Relaxed surfaces of Y2Ru5B4 (Fmmm)

Miller indices refer to the conventional cell with roughly a = 5.5 Å, b = 9.5 Å, c = 11.5 Å. A slab's termination, or an adsorbate's site, needn't be the most stable one. Unless it was free, the lattice is the bulk crystal's, which may come from another functional.

A (010) slab with H added as an adsorbate (B16HRu20Y8), relaxed in RPBE with the first 25 atoms held:
45
Lattice="5.5342 0 0 0 11.5884 0 0 0 24.9275" pbc="T T F"
Ru 2.767 5.794 6.338
Y 0 4.178 6.73
Y 0 7.411 6.73
B 2.767 4.336 7.807
B 2.767 7.253 7.807
B 0 1.468 8.305
B 0 10.12 8.305
Ru 1.421 2.887 8.757
Ru 4.113 2.887 8.757
Ru 1.426 5.794 8.844
Ru 4.109 5.794 8.844
Ru 1.421 8.701 8.757
Ru 4.113 8.701 8.757
Ru 1.379 0 8.918
Ru 4.155 0 8.918
B 0 4.245 9.594
B 0 7.344 9.594
B 2.767 1.539 9.655
B 2.767 10.049 9.655
Y 0 1.663 11.191
Y 2.767 4.132 11.236
Ru 0 5.794 11.152
Y 2.767 7.457 11.236
Y 0 9.926 11.191
Ru 2.767 0 11.276
B 2.872 1.555 12.839
B 0.073 4.264 12.789
B 0.073 7.325 12.789
B 2.872 10.034 12.839
Ru 4.192 5.794 13.436
Ru 1.4 0 13.511
Ru 1.441 5.794 13.581
Ru 4.221 0 13.708
Ru 1.414 2.9 13.657
Ru 4.251 2.918 13.681
Ru 1.414 8.688 13.657
Ru 4.251 8.67 13.681
B 2.829 4.325 14.138
B 2.829 7.263 14.138
B 0.086 1.448 14.594
B 0.086 10.14 14.594
Y 2.728 1.626 15.724
Y 2.728 9.962 15.724
Ru 0.256 0 16.098
H 1.649 0 17.213

A (010) slab with H added as an adsorbate (B16HRu20Y8), relaxed in RPBE with the first 25 atoms held:
45
Lattice="5.5342 0 0 0 11.5884 0 0 0 24.9275" pbc="T T F"
Ru 2.767 5.794 6.338
Y 0 4.178 6.73
Y 0 7.411 6.73
B 2.767 4.336 7.807
B 2.767 7.253 7.807
B 0 1.468 8.305
B 0 10.12 8.305
Ru 1.421 2.887 8.757
Ru 4.113 2.887 8.757
Ru 1.426 5.794 8.844
Ru 4.109 5.794 8.844
Ru 1.421 8.701 8.757
Ru 4.113 8.701 8.757
Ru 1.379 0 8.918
Ru 4.155 0 8.918
B 0 4.245 9.594
B 0 7.344 9.594
B 2.767 1.539 9.655
B 2.767 10.049 9.655
Y 0 1.663 11.191
Y 2.767 4.132 11.236
Ru 0 5.794 11.152
Y 2.767 7.457 11.236
Y 0 9.926 11.191
Ru 2.767 0 11.276
B 2.767 1.552 12.847
B 0 4.253 12.784
B 0 7.335 12.784
B 2.767 10.037 12.847
Ru 1.391 5.794 13.504
Ru 4.143 5.794 13.504
Ru 1.352 0 13.59
Ru 4.182 0 13.59
Ru 1.351 2.909 13.677
Ru 4.184 2.909 13.677
Ru 1.351 8.68 13.678
Ru 4.184 8.68 13.678
B 2.767 4.326 14.139
B 2.767 7.263 14.139
B 0 1.459 14.607
B 0 10.13 14.607
Y 2.767 1.608 15.753
Y 2.767 9.981 15.752
Ru 0 0.001 16.087
H 0 0.003 17.787

A (010) slab with O added as an adsorbate (B16ORu20Y8), relaxed in RPBE with the first 25 atoms held:
45
Lattice="5.5342 0 0 0 11.5884 0 0 0 24.9275" pbc="T T F"
Ru 2.767 5.794 6.338
Y 0 4.178 6.73
Y 0 7.411 6.73
B 2.767 4.336 7.807
B 2.767 7.253 7.807
B 0 1.468 8.305
B 0 10.12 8.305
Ru 1.421 2.887 8.757
Ru 4.113 2.887 8.757
Ru 1.426 5.794 8.844
Ru 4.109 5.794 8.844
Ru 1.421 8.701 8.757
Ru 4.113 8.701 8.757
Ru 1.379 0 8.918
Ru 4.155 0 8.918
B 0 4.245 9.594
B 0 7.344 9.594
B 2.767 1.539 9.655
B 2.767 10.049 9.655
Y 0 1.663 11.191
Y 2.767 4.132 11.236
Ru 0 5.794 11.152
Y 2.767 7.457 11.236
Y 0 9.926 11.191
Ru 2.767 0 11.276
B 2.868 1.559 12.835
B 0.16 4.251 12.798
B 0.16 7.337 12.798
B 2.868 10.029 12.834
Ru 4.249 5.794 13.429
Ru 1.412 0 13.514
Ru 4.242 0 13.628
Ru 4.284 2.924 13.629
Ru 1.496 5.794 13.583
Ru 4.284 8.664 13.629
Ru 1.457 2.882 13.71
Ru 1.457 8.706 13.71
B 2.884 4.323 14.133
B 2.883 7.265 14.132
B 0.077 1.448 14.573
B 0.078 10.14 14.573
Y 3.065 1.584 15.847
Y 3.065 10.004 15.847
Ru 0.254 0 16.026
O 2.039 0 16.993
